Relaxed point defects in CdP2 (P43212)

Each is one defect in a periodic cell, named by the atoms that it adds and removes. Nearby atoms may have rearranged, and its site needn't be the most stable one. Unless it was free, the lattice is the bulk crystal's, which may come from another functional.

One interstitial Ne atom (Cd32NeP64), relaxed in r2SCAN with the lattice free:
97
Lattice="10.6466 0.0045 0.0199 0.0045 10.6466 0.0199 -15.9401 -15.9401 19.7962" pbc="T T T"
Cd 8.615 0.787 0.936
Cd 3.335 0.796 0.96
Cd 3.322 6.111 0.967
Cd 8.637 6.116 0.963
P 1.503 4.278 1.297
P 6.808 4.297 1.276
P 1.528 9.586 1.28
P 6.822 9.593 1.313
P -0.143 -0.188 2.426
P 7.836 2.769 2.424
P 5.204 -0.145 2.508
P 2.55 2.765 2.458
P -0.146 5.174 2.485
P 5.201 5.188 2.513
P 2.55 8.086 2.469
P 7.86 8.081 2.477
P -1.163 -1.67 3.639
P -1.197 3.628 3.622
P 4.163 -1.655 3.67
P 4.171 3.677 3.683
Cd 0.633 1.715 3.924
Cd 5.985 1.843 3.996
Cd 0.672 7.153 4.015
Cd 5.987 7.157 4.025
Ne 1.22 4.122 4.96
Cd -1.815 -0.645 5.895
Cd 3.499 -0.643 5.924
Cd -1.811 4.67 5.904
Cd 3.627 4.709 5.995
P -3.639 -4.146 6.241
P -3.649 1.175 6.23
P 1.665 1.171 6.237
P 1.709 -4.108 6.278
P 0.164 -5.158 7.415
P -2.739 -2.518 7.443
P -5.16 0.134 7.392
P 0.154 0.141 7.407
P -5.121 -5.166 7.454
P 2.573 -2.494 7.496
P -2.744 2.792 7.45
P 2.577 2.792 7.462
P -4.248 -6.833 8.62
P 1.06 -6.808 8.603
P -4.251 -1.48 8.607
P 1.045 -1.465 8.643
Cd -6.1 2.003 8.94
Cd -6.091 -3.277 8.964
Cd -0.774 -3.295 8.957
Cd -0.769 2.02 8.952
Cd -8.627 -6.108 10.843
Cd -3.297 -6.11 10.874
Cd -8.626 -0.775 10.873
Cd -3.295 -0.776 10.87
P -6.813 -4.271 11.197
P -1.491 -4.268 11.202
P -6.807 1.052 11.202
P -1.481 1.058 11.212
P -7.848 -8.082 12.346
P -2.523 -8.084 12.366
P -5.186 -5.173 12.402
P 0.137 -5.171 12.405
P -7.85 -2.76 12.362
P -2.528 -2.757 12.368
P -5.182 0.149 12.407
P 0.139 0.156 12.427
P -9.476 -8.983 13.551
P -4.156 -8.989 13.561
P -9.48 -3.666 13.56
P -4.154 -3.662 13.571
Cd -5.97 -7.152 13.891
Cd -0.643 -7.146 13.902
Cd -5.969 -1.827 13.901
Cd -0.648 -1.827 13.91
Cd -3.452 -9.955 15.814
Cd -8.771 -9.95 15.806
Cd -8.771 -4.629 15.815
Cd -3.446 -4.628 15.825
P -12.266 -11.773 16.125
P -6.937 -11.765 16.136
P -12.256 -6.447 16.135
P -6.937 -6.444 16.145
P -13.167 -13.401 17.33
P -7.842 -13.394 17.334
P -10.754 -10.737 17.29
P -5.427 -10.735 17.311
P -13.16 -8.079 17.33
P -7.841 -8.07 17.349
P -10.747 -5.416 17.309
P -5.425 -5.412 17.314
P -11.655 -14.438 18.495
P -6.331 -14.431 18.499
P -11.656 -9.117 18.504
P -6.33 -9.107 18.514
Cd -15.141 -12.622 18.833
Cd -9.827 -12.619 18.824
Cd -15.134 -7.305 18.823
Cd -9.822 -7.303 18.846
